Relaxed crystal structures

Ti4Mn3Fe (Im-3m), relaxed in r2SCAN:
{"group": "Im-3m", "cell": {"a": 6.046}, "sites": [["Fe", "2a", 0, 0, 0], ["Mn", "6b", 0, 0.5, 0.5], ["Ti", "8c", 0.25, 0.25, 0.25]]}

ScTi3Mn4 (Im-3m), relaxed in r2SCAN:
{"group": "Im-3m", "cell": {"a": 6.347}, "sites": [["Sc", "2a", 0, 0, 0], ["Ti", "6b", 0, 0.5, 0.5], ["Mn", "8c", 0.25, 0.25, 0.25]]}

ScTi3Mn4 (Im-3m), no spin, relaxed in r2SCAN:
{"group": "Im-3m", "cell": {"a": 6.002}, "sites": [["Sc", "2a", 0, 0, 0], ["Ti", "6b", 0, 0.5, 0.5], ["Mn", "8c", 0.25, 0.25, 0.25]]}

Ti7Mn8Al (Pm-3m), relaxed in r2SCAN:
{"group": "Pm-3m", "cell": {"a": 6.047}, "sites": [["Al", "1a", 0, 0, 0], ["Ti", "1b", 0.5, 0.5, 0.5], ["Ti", "3c", 0, 0.5, 0.5], ["Ti", "3d", 0.5, 0, 0], ["Mn", "8g", 0.2515, 0.2515, 0.2515]]}

Ti2CrMn (Fm-3m), relaxed in r2SCAN:
{"group": "Fm-3m", "cell": {"a": 6.092}, "sites": [["Cr", "4a", 0, 0, 0], ["Mn", "4b", 0.5, 0.5, 0.5], ["Ti", "8c", 0.25, 0.25, 0.25]]}

Ti7Mn8In (Pm-3m), relaxed in r2SCAN:
{"group": "Pm-3m", "cell": {"a": 6.226}, "sites": [["In", "1a", 0, 0, 0], ["Ti", "1b", 0.5, 0.5, 0.5], ["Ti", "3c", 0, 0.5, 0.5], ["Ti", "3d", 0.5, 0, 0], ["Mn", "8g", 0.2578, 0.2578, 0.2578]]}

HfTi6Mn8Al (Pm-3m), relaxed in r2SCAN:
{"group": "Pm-3m", "cell": {"a": 6.201}, "sites": [["Al", "1a", 0, 0, 0], ["Hf", "1b", 0.5, 0.5, 0.5], ["Ti", "3c", 0, 0.5, 0.5], ["Ti", "3d", 0.5, 0, 0], ["Mn", "8g", 0.2446, 0.2446, 0.2446]]}

Ti2VFe (Fm-3m), relaxed in PBEsol:
{"group": "Fm-3m", "cell": {"a": 6.008}, "sites": [["V", "4a", 0, 0, 0], ["Fe", "4b", 0.5, 0.5, 0.5], ["Ti", "8c", 0.25, 0.25, 0.25]]}

Ti7Mn8Ga (Pm-3m), relaxed in r2SCAN:
{"group": "Pm-3m", "cell": {"a": 6.074}, "sites": [["Ga", "1a", 0, 0, 0], ["Ti", "1b", 0.5, 0.5, 0.5], ["Ti", "3c", 0, 0.5, 0.5], ["Ti", "3d", 0.5, 0, 0], ["Mn", "8g", 0.2521, 0.2521, 0.2521]]}

Ti7Mn8Ga (Pm-3m), relaxed in PBEsol:
{"group": "Pm-3m", "cell": {"a": 5.893}, "sites": [["Ga", "1a", 0, 0, 0], ["Ti", "1b", 0.5, 0.5, 0.5], ["Ti", "3c", 0, 0.5, 0.5], ["Ti", "3d", 0.5, 0, 0], ["Mn", "8g", 0.2521, 0.2521, 0.2521]]}

Ti7Mn8Ga (R3m), relaxed in r2SCAN:
{"group": "R3m", "cell": {"a": 8.773, "c": 10.653}, "sites": [["Mn", "3a", 0, 0, 0], ["Ga", "3a", 0, 0, 0.2454], ["Ti", "3a", 0, 0, 0.5024], ["Mn", "3a", 0, 0, 0.7527], ["Ti", "9b", 0.8309, 0.1691, 0.1721], ["Ti", "9b", 0.1674, 0.8326, 0.3417], ["Mn", "9b", 0.829, 0.171, 0.424], ["Mn", "9b", 0.1647, 0.8353, 0.5897]]}

Ti7Mn8Ga (P4mm), relaxed in r2SCAN:
{"group": "P4mm", "cell": {"a": 3.046, "c": 24.207}, "sites": [["Ga", "1a", 0, 0, 0], ["Ti", "1b", 0.5, 0.5, 0.0686], ["Mn", "1a", 0, 0, 0.1236], ["Ti", "1b", 0.5, 0.5, 0.1851], ["Mn", "1a", 0, 0, 0.2492], ["Ti", "1b", 0.5, 0.5, 0.3087], ["Mn", "1a", 0, 0, 0.3736], ["Mn", "1b", 0.5, 0.5, 0.4354], ["Mn", "1a", 0, 0, 0.4971], ["Ti", "1b", 0.5, 0.5, 0.5629], ["Mn", "1a", 0, 0, 0.623], ["Ti", "1b", 0.5, 0.5, 0.6831], ["Mn", "1a", 0, 0, 0.7484], ["Ti", "1b", 0.5, 0.5, 0.8151], ["Mn", "1a", 0, 0, 0.8752], ["Ti", "1b", 0.5, 0.5, 0.9312]]}
